Relaxed structures from a DFT study of interstitial H in amorphous In-Ga-Zn oxide (In:Ga:Zn = 2:3:1)

They can include metastable forms and reference structures, such as a clean host or a free molecule. Learned potentials proposed many of the starting structures, and made any amorphous part.

A periodic cell (Ga36HIn24O102Zn12, charge -1), relaxed in r2SCAN:
175
Lattice="13.0351 0 0 0 13.0351 0 0 0 13.0351" pbc="T T T"
Ga 8.622 4.274 0.139
Ga 5.542 3.348 0.272
O 11.324 6.884 0.259
O 5.564 9.962 0.309
O 3.514 0.917 0.357
Ga 3.599 5.654 0.439
O 6.794 4.669 0.465
Ga 0.125 6.171 0.56
O 8.445 0.075 0.927
O 12.535 4.351 1.016
O 8.563 10.307 0.96
In 6.828 11.555 1.017
Ga 4.329 8.807 1.193
In 0.31 11.149 1.188
O 1.956 5.603 1.314
O 8.029 7.606 1.33
O 11.742 9.723 1.29
Ga 12.035 1.284 1.428
Zn 9.725 6.635 1.359
O 0.791 1.718 1.472
O 9.575 4.743 1.61
In 10.022 11.606 1.791
O 11.833 12.539 1.76
Ga 4.322 1.109 2.014
O 5.465 2.595 1.964
O 4.539 5.466 2.015
In 6.443 6.311 1.988
Zn 7.268 1.328 2.071
In 1.242 3.671 2.073
O 5.822 12.993 2.085
O 2.847 8.781 2.335
O 12.973 6.87 2.547
O 5.611 8.205 2.509
O 11.022 2.196 2.661
In 11.191 4.288 2.805
O 2.917 2.778 2.927
In 11.667 8.457 2.93
In 8.318 9.098 2.902
In 1.965 7.069 2.992
O 1.222 11.384 3.037
Zn 4.447 3.983 3.179
O 9.88 7.421 3.233
O 7.24 10.903 3.175
O 8.133 2.397 3.36
O 10.143 10.144 3.41
O 9.437 12.833 3.502
O 3.736 0.279 3.556
O 0.048 4.094 3.736
O 7.269 5.538 3.703
Ga 9.709 1.567 3.795
In 2.641 10.138 3.966
Zn 5.345 12.152 3.977
Ga 2.663 1.522 4.308
Zn 7.185 3.694 4.442
Zn 5.661 8.84 4.394
O 12.518 9.554 4.424
O 4.583 10.447 4.412
Ga 8.172 11.918 4.432
O 2.424 5.667 4.486
O 0.929 0.984 4.565
O 10.215 4.843 4.648
Ga 0.544 12.221 4.597
In 8.774 6.433 4.735
O 5.279 3.679 4.827
O 7.695 8.608 4.907
Ga 0.727 5.152 5.034
O 2.132 8.316 5.015
Ga 10.978 10.551 5.121
O 6.779 12.862 5.12
O 11.85 12.185 5.195
O 10.286 1.922 5.51
O 5.26 7.411 5.709
O 9.162 11.012 5.741
O 1.813 11.246 5.677
O 12.904 6.574 5.883
O 2.835 2.297 5.967
Ga 9.885 3.635 6.035
Zn 0.686 2.166 6.121
In 3.309 6.902 6.103
In 0.314 8.71 6.073
O 8.059 3.822 6.23
Ga 4.232 3.5 6.257
Zn 11.151 0.454 6.516
O 0.543 4.079 6.521
Ga 8.014 9.684 6.457
O 8.243 6.822 6.74
O 6.425 10.598 6.81
O 4.459 12.816 6.757
O 11.52 9.797 6.86
Ga 6.279 12.493 6.899
Ga 3.119 11.538 6.959
O 3.401 4.961 7.072
Ga 6.388 7.02 7.1
O 12.703 1.171 7.357
O 10.996 4.289 7.376
Ga 12.227 5.697 7.384
O 5.046 2.744 7.712
O 7.089 0.813 7.827
O 3.614 9.961 7.827
In 7.034 3.392 8.001
O 5.973 5.469 7.985
O 11.033 7.021 7.976
O 0.831 8.588 8.046
Zn 10.235 10.935 7.988
O 10.089 12.814 8.02
O 8.908 9.516 8.052
In 1.767 4.213 8.215
Ga 9.319 6.398 8.17
O 3.421 7.263 8.203
In 3.771 1.226 8.315
O 6.308 8.367 8.399
Ga 5.392 9.983 8.416
O 2.515 12.57 8.372
Ga 8.685 0.698 8.658
O 1.912 2.242 8.739
O 8.986 2.494 8.721
H 8.986 4.927 8.652
In 11.922 8.801 8.827
O 0.343 5.58 8.863
Ga 4.305 5.709 8.882
Ga 0.322 1.343 9.03
Ga 2.482 8.746 8.969
O 5.911 11.625 9.134
In 10.639 3.508 9.295
Zn 7.838 8.832 9.55
O 11.307 10.595 9.721
O 3.054 4.591 9.812
O 8.788 7.11 9.79
O 12.238 2.421 10.008
O 6.906 3.859 10.047
Ga 2.185 11.897 10.022
O 0.604 12.897 10.072
O 1.831 10.129 10.153
O 4.046 1.73 10.44
O 8.162 0.38 10.516
O 5.091 6.179 10.494
Ga 0.646 6.496 10.475
O 4.633 9.424 10.477
Ga 7.002 11.902 10.546
O 2.084 7.67 10.576
O 12.182 7.652 10.598
In 7.186 5.819 10.676
O 11.019 4.66 10.921
O 7.975 10.35 10.892
Zn 7.304 2.286 11.001
Ga 3.103 3.232 11.047
Zn 9.894 10.501 11.044
O 3.516 12.183 11.246
In 10.414 6.624 11.253
Ga 4.957 7.808 11.275
In 12.384 11.895 11.265
O 6.81 7.83 11.426
Ga 4.628 0.612 11.837
Ga 1.654 9.073 11.841
O 1.559 2.553 11.879
In 12.537 3.476 11.913
O 0.598 5.335 11.873
Ga 4.409 10.656 11.9
O 10.108 8.761 11.958
O 5.905 12.162 12.04
O 8.716 5.795 12.138
O 10.508 12.032 12.107
O 0.015 10.134 12.156
O 8.748 2.717 12.258
In 9.589 0.847 12.367
O 5.98 1.847 12.353
O 3.961 4.063 12.575
In 8.053 8.831 12.64
Ga 11.937 8.673 12.739
O 11.492 1.751 12.759
O 0.849 12.538 12.762
O 3.037 9.788 12.862
Ga 1.69 1.082 13.006
O 4.28 7.309 12.981
O 0.675 7.904 13.02

A periodic cell (Ga36HIn24O102Zn12, charge -1), relaxed in HSE06:
175
Lattice="13.0351 0 0 0 13.0351 0 0 0 13.0351" pbc="T T T"
Ga 8.625 4.27 0.149
O 3.508 0.907 0.347
Ga 5.538 3.36 0.273
O 11.314 6.886 0.255
Ga 3.596 5.654 0.447
O 5.506 10.004 0.353
O 6.804 4.665 0.475
Ga 0.115 6.168 0.557
O 8.463 0.07 0.928
O 8.568 10.322 0.94
O 12.531 4.357 1.02
In 6.825 11.543 1.011
Ga 4.302 8.801 1.2
In 0.28 11.172 1.198
O 1.956 5.602 1.32
O 11.78 9.708 1.29
Ga 12.021 1.299 1.423
Zn 9.727 6.632 1.373
O 8.038 7.624 1.353
O 0.776 1.733 1.462
O 9.586 4.741 1.612
O 11.785 12.55 1.718
In 9.973 11.647 1.833
O 5.45 2.578 1.948
Ga 4.345 1.078 1.983
O 4.568 5.434 1.99
In 6.448 6.313 1.993
Zn 7.281 1.32 2.084
In 1.221 3.682 2.076
O 5.843 12.982 2.083
O 2.83 8.766 2.351
O 12.974 6.891 2.524
O 5.583 8.174 2.494
O 11.022 2.197 2.677
In 11.182 4.28 2.814
O 2.882 2.815 2.941
In 11.678 8.463 2.922
In 8.353 9.107 2.907
In 1.944 7.064 2.993
O 1.196 11.365 3.047
Zn 4.444 3.963 3.17
O 9.897 7.436 3.244
O 7.278 10.899 3.156
O 8.131 2.401 3.37
O 10.161 10.162 3.393
O 3.738 0.301 3.53
O 9.417 12.854 3.531
O 0.034 4.135 3.723
O 7.288 5.553 3.698
Ga 9.706 1.583 3.815
In 2.624 10.125 3.973
Zn 5.323 12.154 3.981
Ga 2.666 1.537 4.29
Zn 5.658 8.828 4.367
O 12.502 9.52 4.439
O 4.572 10.435 4.351
Ga 8.162 11.912 4.443
Zn 7.189 3.711 4.456
O 2.404 5.694 4.493
O 0.949 0.981 4.581
Ga 0.56 12.225 4.612
O 10.2 4.847 4.653
In 8.78 6.447 4.729
O 5.279 3.704 4.824
O 7.7 8.611 4.89
O 2.121 8.321 5.038
Ga 0.73 5.134 5.052
Ga 10.99 10.548 5.121
O 6.762 12.837 5.123
O 11.865 12.175 5.199
O 10.289 1.935 5.521
O 5.251 7.426 5.716
O 9.165 10.992 5.722
O 1.844 11.265 5.67
O 12.899 6.549 5.901
O 2.872 2.282 5.957
Ga 9.885 3.646 6.045
In 3.312 6.903 6.098
In 0.293 8.669 6.073
Zn 0.743 2.133 6.174
O 8.063 3.813 6.249
Ga 4.245 3.505 6.258
Ga 8.012 9.681 6.447
Zn 11.159 0.459 6.521
O 0.567 4.056 6.525
O 8.235 6.829 6.728
O 6.427 10.592 6.807
O 4.463 12.809 6.781
O 11.517 9.783 6.854
Ga 6.279 12.486 6.909
Ga 3.118 11.544 6.977
O 3.397 4.961 7.058
Ga 6.382 7.026 7.099
O 12.718 1.14 7.375
O 11.01 4.273 7.385
Ga 12.218 5.692 7.404
O 5.064 2.741 7.707
O 7.1 0.798 7.822
O 3.615 9.969 7.844
In 7.037 3.413 8.011
O 5.954 5.473 7.965
O 11.025 7.021 7.97
O 0.816 8.599 8.038
O 8.908 9.508 8.034
Zn 10.243 10.929 7.979
O 10.067 12.806 8
In 1.78 4.229 8.215
Ga 9.307 6.417 8.164
O 3.407 7.261 8.192
In 3.771 1.242 8.305
O 6.308 8.368 8.402
Ga 5.395 9.982 8.412
O 2.528 12.582 8.383
H 8.996 4.929 8.615
Ga 8.684 0.698 8.664
O 1.907 2.251 8.698
O 8.983 2.493 8.752
In 11.918 8.792 8.82
O 0.349 5.574 8.863
Ga 4.31 5.725 8.885
Ga 0.332 1.342 9.044
Ga 2.465 8.742 8.958
O 5.937 11.604 9.134
In 10.643 3.496 9.294
Zn 7.849 8.837 9.538
O 11.312 10.575 9.704
O 3.078 4.579 9.801
O 8.779 7.101 9.797
O 12.242 2.424 10.008
O 6.938 3.885 10.045
Ga 2.202 11.897 10.024
O 1.843 10.132 10.146
O 0.624 12.9 10.087
O 4.025 1.72 10.431
O 8.158 0.374 10.514
O 5.115 6.206 10.48
Ga 0.628 6.494 10.48
O 4.653 9.424 10.512
O 12.158 7.629 10.572
O 2.055 7.674 10.556
Ga 7.007 11.89 10.556
In 7.194 5.83 10.699
O 11.012 4.65 10.91
O 7.984 10.337 10.89
Zn 7.312 2.298 11.003
Zn 9.904 10.511 11.041
Ga 3.11 3.232 11.051
In 12.402 11.875 11.244
In 10.419 6.608 11.258
Ga 4.977 7.813 11.302
O 3.522 12.175 11.257
O 6.821 7.814 11.496
Ga 4.628 0.611 11.827
Ga 1.645 9.07 11.828
O 1.562 2.551 11.876
In 12.531 3.477 11.908
O 0.578 5.326 11.869
Ga 4.388 10.648 11.923
O 10.124 8.764 11.953
O 10.524 12.079 12.017
O 5.916 12.171 12.043
O 8.728 5.787 12.144
O 0.01 10.13 12.144
O 5.954 1.874 12.326
O 8.732 2.702 12.291
In 9.595 0.85 12.364
O 3.964 4.076 12.565
In 8.104 8.819 12.645
Ga 11.941 8.671 12.74
O 11.47 1.787 12.77
O 0.829 12.542 12.778
O 3.011 9.773 12.863
Ga 1.682 1.084 13.007
O 4.257 7.31 12.981
O 0.659 7.884 12.976

A periodic cell (Ga36HIn24O102Zn12, charge -1), relaxed in r2SCAN:
175
Lattice="13.0351 0 0 0 13.0351 0 0 0 13.0351" pbc="T T T"
Ga 1.731 1.045 0.036
Ga 5.544 3.377 0.245
Ga 3.634 5.595 0.35
O 11.354 6.873 0.278
O 3.554 0.892 0.396
O 5.414 9.885 0.493
Ga 0.168 6.168 0.606
O 8.463 0.01 0.927
O 12.591 4.34 1.032
O 8.581 10.232 0.964
Ga 3.916 8.85 1.108
In 6.808 11.432 1.099
Zn 9.634 6.535 1.233
O 7.87 7.537 1.261
O 11.766 9.654 1.333
In 0.436 10.985 1.296
O 2.092 5.609 1.377
Ga 12.111 1.186 1.472
O 0.839 1.725 1.518
O 9.61 4.617 1.504
O 4.916 5.096 1.609
O 11.893 12.433 1.741
In 10.071 11.54 1.782
O 5.598 2.501 1.907
Ga 4.378 1.074 2.037
Zn 7.312 1.243 2.038
In 1.298 3.698 2.11
O 5.836 12.902 2.146
O 2.314 9.168 2.169
In 6.267 6.543 2.307
O 0.076 6.841 2.566
O 4.5 7.785 2.621
O 11.061 2.101 2.677
In 11.189 4.199 2.78
O 2.998 2.8 2.908
In 11.704 8.326 2.943
In 8.43 9.012 2.85
In 2.145 7.206 2.978
Zn 4.619 3.914 3.087
O 9.889 7.303 3.139
O 1.229 11.573 3.116
O 7.282 10.78 3.24
O 8.171 2.202 3.409
O 7.271 5.125 3.431
O 10.146 10.081 3.459
O 9.505 12.733 3.532
O 3.774 0.328 3.62
O 0.049 4.066 3.747
Ga 9.781 1.472 3.85
O 7.131 7.792 3.86
In 2.594 10.253 3.988
Zn 5.356 12.133 3.989
Ga 2.659 1.579 4.311
Zn 5.466 8.741 4.309
Zn 7.155 3.451 4.426
O 12.524 9.546 4.385
O 4.58 10.425 4.379
O 2.386 5.739 4.503
In 8.624 6.19 4.538
Ga 8.22 11.834 4.455
O 0.903 1.081 4.564
O 10.211 4.757 4.615
Ga 0.535 12.325 4.668
O 5.249 3.616 4.822
Ga 0.674 5.219 4.995
O 2.183 8.385 5.002
Ga 11.016 10.556 5.128
O 6.821 12.833 5.101
O 11.843 12.216 5.243
O 10.333 1.933 5.558
H 7.458 8.922 5.587
O 5.225 7.404 5.734
O 1.827 11.337 5.729
O 9.206 11.008 5.833
O 12.825 6.614 5.858
O 2.75 2.374 5.968
In 0.315 8.703 6.033
Zn 0.588 2.243 6.095
Ga 9.871 3.644 6.096
In 3.28 6.927 6.126
Ga 4.172 3.533 6.242
O 8.033 3.833 6.166
O 0.419 4.152 6.525
Zn 11.128 0.455 6.605
O 8.268 6.819 6.588
Ga 7.946 9.853 6.685
O 4.445 12.9 6.779
O 11.604 9.845 6.868
Ga 6.277 12.72 6.866
Ga 3.123 11.593 7.016
O 3.349 4.987 7.071
Ga 6.408 7.061 7.089
O 6.59 10.94 7.237
O 12.705 1.198 7.394
Ga 12.169 5.767 7.407
O 10.786 4.514 7.491
O 4.986 2.798 7.711
O 7.065 0.986 7.869
In 7.011 3.378 7.912
O 5.96 5.483 7.915
Ga 9.396 7.4 7.925
O 3.682 10.029 7.865
O 11.195 7.264 8.02
O 0.984 8.598 7.959
Zn 10.362 10.899 8.003
O 10.002 12.749 8.027
O 9.033 9.288 8.124
In 1.717 4.215 8.187
O 3.513 7.288 8.213
O 6.363 8.499 8.324
In 3.771 1.258 8.375
O 2.511 12.603 8.433
O 9.13 2.506 8.497
Ga 5.405 10.129 8.589
Ga 8.683 0.745 8.684
O 1.909 2.272 8.814
O 0.322 5.601 8.865
Ga 4.318 5.679 8.854
In 12.24 8.943 8.939
Ga 2.583 8.761 8.952
Ga 0.338 1.326 9.074
In 10.649 3.497 9.349
O 5.689 11.744 9.465
O 8.809 6.896 9.617
Zn 7.705 8.672 9.713
O 11.38 10.647 9.738
O 3.023 4.596 9.786
O 7.134 3.829 9.915
O 12.245 2.405 10.043
O 1.782 10.123 10.094
Ga 2.186 11.899 10.077
O 0.602 12.893 10.151
O 8.186 0.368 10.517
O 4.053 1.707 10.457
O 5.12 6.125 10.478
Ga 0.718 6.441 10.5
O 2.12 7.667 10.535
O 4.666 9.396 10.498
O 12.292 7.662 10.625
Ga 7.026 11.911 10.648
O 11.073 4.661 10.944
In 7.172 5.673 10.854
O 7.997 10.321 10.873
Zn 7.286 2.325 11.043
Ga 3.047 3.193 10.998
Zn 9.928 10.486 11.001
In 10.481 6.643 11.105
Ga 4.935 7.747 11.265
O 3.506 12.168 11.318
O 6.832 7.802 11.371
In 12.416 11.976 11.46
Ga 1.601 9.051 11.768
Ga 4.643 0.583 11.86
O 1.549 2.469 11.885
O 0.673 5.293 11.906
O 10.14 8.731 11.889
Ga 4.46 10.654 11.925
O 8.976 2.702 12.005
In 12.576 3.433 11.957
O 8.866 5.913 12.171
O 0.001 10.108 12.165
O 10.487 11.969 12.153
O 5.923 12.068 12.176
O 5.999 1.789 12.345
In 9.621 0.808 12.387
O 3.924 3.989 12.49
In 8.132 8.737 12.622
O 2.978 9.804 12.743
O 11.577 1.639 12.784
O 6.907 4.472 12.788
Ga 11.957 8.627 12.766
O 4.138 7.308 12.902
O 0.927 12.465 12.886
Ga 8.755 4.223 12.992
O 0.716 7.871 12.995

A periodic cell (Ga36HIn24O102Zn12, charge -1), relaxed in HSE06:
175
Lattice="13.0351 0 0 0 13.0351 0 0 0 13.0351" pbc="T T T"
Ga 1.705 1.063 0.029
Ga 5.546 3.372 0.236
O 11.349 6.88 0.249
O 3.528 0.887 0.382
Ga 3.662 5.601 0.387
O 5.435 9.888 0.481
Ga 0.153 6.175 0.589
O 8.491 0.025 0.942
O 8.582 10.264 0.949
O 12.589 4.354 1.032
Ga 3.97 8.822 1.122
In 6.799 11.426 1.098
Zn 9.648 6.539 1.229
O 7.905 7.558 1.256
O 11.789 9.652 1.312
In 0.331 11.075 1.276
O 2.105 5.609 1.384
Ga 12.08 1.238 1.472
O 0.817 1.74 1.514
O 9.625 4.625 1.504
O 4.948 5.106 1.626
O 11.81 12.485 1.718
O 5.58 2.486 1.887
In 9.991 11.612 1.852
Ga 4.386 1.049 2
Zn 7.311 1.241 2.065
In 1.28 3.713 2.103
O 5.846 12.894 2.142
O 2.399 9.065 2.209
In 6.326 6.54 2.318
O 0.054 6.849 2.525
O 4.653 7.807 2.6
O 11.046 2.126 2.706
In 11.185 4.215 2.79
In 8.458 9.025 2.832
O 2.966 2.825 2.901
In 11.715 8.343 2.91
In 2.086 7.169 2.986
Zn 4.604 3.898 3.075
O 9.923 7.323 3.128
O 1.182 11.489 3.108
O 7.312 10.782 3.222
O 8.152 2.219 3.429
O 10.155 10.114 3.433
O 7.324 5.153 3.451
O 3.76 0.334 3.575
O 9.474 12.764 3.595
O 0.043 4.102 3.732
Ga 9.759 1.504 3.875
O 7.21 7.808 3.88
In 2.591 10.208 3.982
Zn 5.325 12.14 3.996
Ga 2.65 1.581 4.272
Zn 5.494 8.738 4.281
O 4.57 10.419 4.348
O 12.487 9.487 4.411
Zn 7.16 3.494 4.455
O 2.377 5.743 4.505
In 8.661 6.24 4.538
Ga 8.2 11.815 4.483
O 0.918 1.048 4.572
O 10.208 4.775 4.623
Ga 0.546 12.297 4.667
O 5.248 3.651 4.813
Ga 0.693 5.175 5.03
O 2.161 8.369 5.024
Ga 11.012 10.534 5.131
O 6.799 12.801 5.114
O 11.855 12.184 5.244
O 10.325 1.949 5.573
H 7.375 8.906 5.64
O 5.226 7.414 5.727
O 1.86 11.335 5.703
O 9.189 10.944 5.819
O 2.776 2.363 5.928
O 12.847 6.575 5.885
In 0.297 8.657 6.042
Ga 9.872 3.661 6.097
In 3.295 6.923 6.116
Zn 0.663 2.188 6.151
Ga 4.176 3.535 6.23
O 8.04 3.811 6.207
O 0.448 4.111 6.54
Zn 11.13 0.451 6.589
O 8.273 6.82 6.59
Ga 7.918 9.836 6.719
O 4.448 12.898 6.786
O 11.595 9.826 6.869
Ga 6.274 12.724 6.883
Ga 3.132 11.589 7.01
O 3.345 4.984 7.054
Ga 6.41 7.073 7.079
O 6.604 10.958 7.284
O 12.704 1.163 7.405
Ga 12.17 5.755 7.425
O 10.809 4.488 7.496
O 4.99 2.785 7.69
O 7.075 0.991 7.865
In 7.003 3.369 7.929
O 5.948 5.496 7.897
Ga 9.388 7.394 7.935
O 3.68 10.032 7.878
O 11.184 7.252 7.997
O 0.96 8.625 7.964
Zn 10.357 10.894 7.99
O 9.973 12.739 7.992
O 9.03 9.275 8.134
In 1.735 4.238 8.197
O 3.485 7.282 8.201
O 6.361 8.506 8.328
In 3.763 1.269 8.362
O 2.53 12.603 8.424
O 9.12 2.501 8.578
Ga 5.397 10.132 8.611
Ga 8.682 0.738 8.692
O 1.898 2.273 8.732
O 0.331 5.602 8.87
Ga 4.328 5.697 8.853
Ga 2.562 8.757 8.945
In 12.207 8.921 8.921
Ga 0.348 1.325 9.071
In 10.677 3.478 9.341
O 5.673 11.742 9.49
O 8.816 6.889 9.624
Zn 7.699 8.656 9.725
O 11.378 10.624 9.719
O 3.057 4.579 9.776
O 7.093 3.833 9.92
O 12.266 2.405 10.045
O 1.818 10.128 10.107
Ga 2.218 11.897 10.062
O 0.636 12.894 10.138
O 4.007 1.697 10.448
O 8.171 0.359 10.513
O 5.141 6.147 10.465
Ga 0.696 6.46 10.508
O 2.095 7.676 10.526
O 4.693 9.394 10.521
O 12.257 7.653 10.604
Ga 7.016 11.908 10.66
O 11.071 4.655 10.924
In 7.172 5.66 10.871
O 7.99 10.321 10.874
Zn 7.292 2.315 11.033
Ga 3.064 3.208 11.02
Zn 9.922 10.496 11
In 10.47 6.63 11.115
Ga 4.965 7.75 11.282
O 3.504 12.156 11.333
O 6.856 7.79 11.395
In 12.431 11.93 11.372
Ga 4.624 0.58 11.848
Ga 1.622 9.059 11.78
O 1.549 2.493 11.885
O 0.653 5.299 11.899
O 10.136 8.739 11.887
Ga 4.462 10.647 11.939
O 8.941 2.683 12.044
In 12.571 3.452 11.952
O 10.515 12.034 12.039
O 0.008 10.111 12.148
O 8.867 5.883 12.163
O 5.921 12.077 12.188
O 5.964 1.8 12.312
In 9.64 0.818 12.39
O 3.932 4.005 12.502
In 8.142 8.76 12.624
Ga 11.962 8.633 12.744
O 11.541 1.722 12.809
O 6.908 4.468 12.798
O 2.997 9.786 12.769
O 4.152 7.301 12.903
O 0.862 12.503 12.873
Ga 8.751 4.215 13.009
O 0.704 7.864 12.96

A periodic cell (Ga36HIn24O102Zn12, charge -1), relaxed in r2SCAN:
175
Lattice="13.0351 0 0 0 13.0351 0 0 0 13.0351" pbc="T T T"
Ga 1.702 1.05 0.033
O 4.231 7.302 0.028
O 0.783 7.79 0.168
Ga 5.527 3.408 0.273
Ga 0.197 5.99 0.31
O 11.477 6.78 0.343
O 5.384 9.999 0.337
O 3.529 0.908 0.351
O 6.839 4.682 0.368
Ga 3.53 5.655 0.543
O 8.448 10.251 0.767
O 8.39 0.123 0.89
O 12.552 4.253 0.917
In 6.773 11.54 0.921
O 8.086 7.507 1.244
Zn 9.83 6.627 1.319
Ga 4.348 8.746 1.315
In 0.338 10.986 1.27
O 9.565 4.724 1.41
O 1.864 5.597 1.399
O 11.85 9.514 1.405
Ga 12.069 1.174 1.465
O 0.806 1.69 1.535
In 9.943 11.668 1.565
O 11.863 12.431 1.804
Ga 4.345 1.109 1.995
O 5.457 2.612 1.956
O 4.616 5.392 1.992
In 6.525 6.232 1.962
O 5.825 13.003 2.035
Zn 7.265 1.351 2.096
In 1.187 3.663 2.154
O 5.788 8.197 2.468
O 2.979 8.625 2.548
O 11.06 2.148 2.659
In 11.064 4.23 2.716
In 8.27 9.076 2.759
O 2.884 2.827 3.009
In 1.552 7.187 3.047
In 11.939 8.184 3.023
O 9.974 7.444 3.117
O 9.986 10.277 3.118
O 7.193 10.928 3.051
Zn 4.452 3.981 3.223
O 1.11 11.141 3.188
O 8.156 2.426 3.357
O 9.463 12.88 3.449
O 3.716 0.256 3.507
O 12.966 4.485 3.6
O 7.364 5.596 3.711
Ga 9.724 1.599 3.835
Zn 5.343 12.072 3.844
In 2.689 10.079 4.086
Ga 2.684 1.501 4.321
Ga 8.127 11.967 4.267
Zn 7.23 3.775 4.429
Zn 5.654 8.718 4.372
O 4.644 10.398 4.432
O 0.94 0.957 4.546
O 2.268 5.799 4.533
O 10.15 4.722 4.565
Ga 0.563 12.205 4.645
Ga 10.795 10.749 4.69
In 8.9 6.505 4.761
O 7.682 8.656 4.814
O 11.917 9.279 4.817
O 5.299 3.708 4.869
O 6.744 12.942 4.969
Ga 0.628 5.166 5.151
O 2.006 8.436 5.214
O 11.846 12.158 5.165
O 10.338 1.932 5.547
O 9.154 11.066 5.582
O 5.157 7.381 5.719
H 10.891 8.154 5.658
O 1.839 11.307 5.73
O 2.881 2.211 6
O 10.338 7.443 6.037
Ga 9.896 3.663 6.074
O 12.963 6.58 6.145
Zn 0.697 2.003 6.186
O 8.059 3.753 6.212
In 3.185 6.942 6.171
Ga 4.203 3.506 6.267
In 0.275 8.787 6.337
Ga 8.026 9.758 6.287
O 0.501 3.884 6.437
Zn 11.087 0.391 6.536
O 8.069 6.694 6.745
O 6.543 10.779 6.741
Ga 6.286 12.662 6.745
O 4.453 12.838 6.833
Ga 3.092 11.579 7.039
O 3.335 4.951 7.079
Ga 6.298 6.987 7.109
O 12.695 0.97 7.388
O 10.829 4.515 7.468
O 12.01 9.914 7.503
Ga 12.026 5.963 7.599
O 5.001 2.765 7.748
Ga 9.442 7.509 7.744
O 7.107 0.886 7.787
O 8.985 9.375 7.846
O 3.668 10.009 7.846
In 7.04 3.252 7.913
O 9.963 12.635 7.928
O 5.963 5.48 8.126
Zn 10.447 10.813 8.102
In 1.664 4.173 8.153
O 1.139 8.365 8.2
Ga 5.477 10.126 8.188
In 3.714 1.252 8.35
O 3.6 7.247 8.267
O 6.293 8.49 8.268
O 9.13 2.445 8.535
O 2.468 12.569 8.459
Ga 8.714 0.672 8.633
O 11.064 7.154 8.622
O 1.826 2.206 8.703
O 0.287 5.516 8.896
Ga 4.261 5.623 8.93
Ga 0.281 1.255 9.061
Ga 2.765 8.725 9.126
O 5.898 11.606 9.181
In 10.632 3.523 9.313
In 12.679 9.278 9.378
O 8.646 7.112 9.47
Zn 7.671 8.847 9.567
O 2.963 4.532 9.791
O 7.121 3.814 9.907
O 12.178 2.353 10.005
O 11.343 10.81 9.987
Ga 2.109 11.881 10.102
O 1.647 10.101 10.153
O 0.568 12.905 10.23
In 7.142 5.851 10.34
Ga 0.774 6.452 10.419
O 8.191 0.384 10.483
O 3.985 1.721 10.469
Ga 7.023 11.886 10.547
O 5.04 6.05 10.59
O 4.317 9.285 10.565
O 2.197 7.623 10.709
In 10.433 6.717 10.762
O 12.425 7.707 10.823
O 8.039 10.345 10.786
O 11.061 4.701 10.904
Zn 7.282 2.299 10.992
Ga 3.041 3.236 11.097
Zn 9.909 10.47 11.199
Ga 4.857 7.699 11.327
O 6.719 7.904 11.271
O 3.494 12.13 11.275
In 12.344 12.011 11.549
Ga 4.637 0.599 11.831
O 0.741 5.196 11.751
O 8.717 5.909 11.831
O 1.521 2.469 11.892
In 12.527 3.38 11.883
O 10.152 8.628 11.903
Ga 1.629 8.959 11.978
Ga 4.219 10.568 11.979
O 5.939 12.204 12.023
O 8.849 2.79 12.074
O 13.015 10.066 12.223
O 5.959 1.91 12.322
In 9.548 0.894 12.351
O 10.42 11.99 12.364
In 8.109 8.627 12.537
O 3.884 4.067 12.628
O 11.546 1.58 12.745
Ga 11.984 8.525 12.809
Ga 8.653 4.411 12.903
O 0.897 12.468 12.91
O 2.842 9.836 13.027
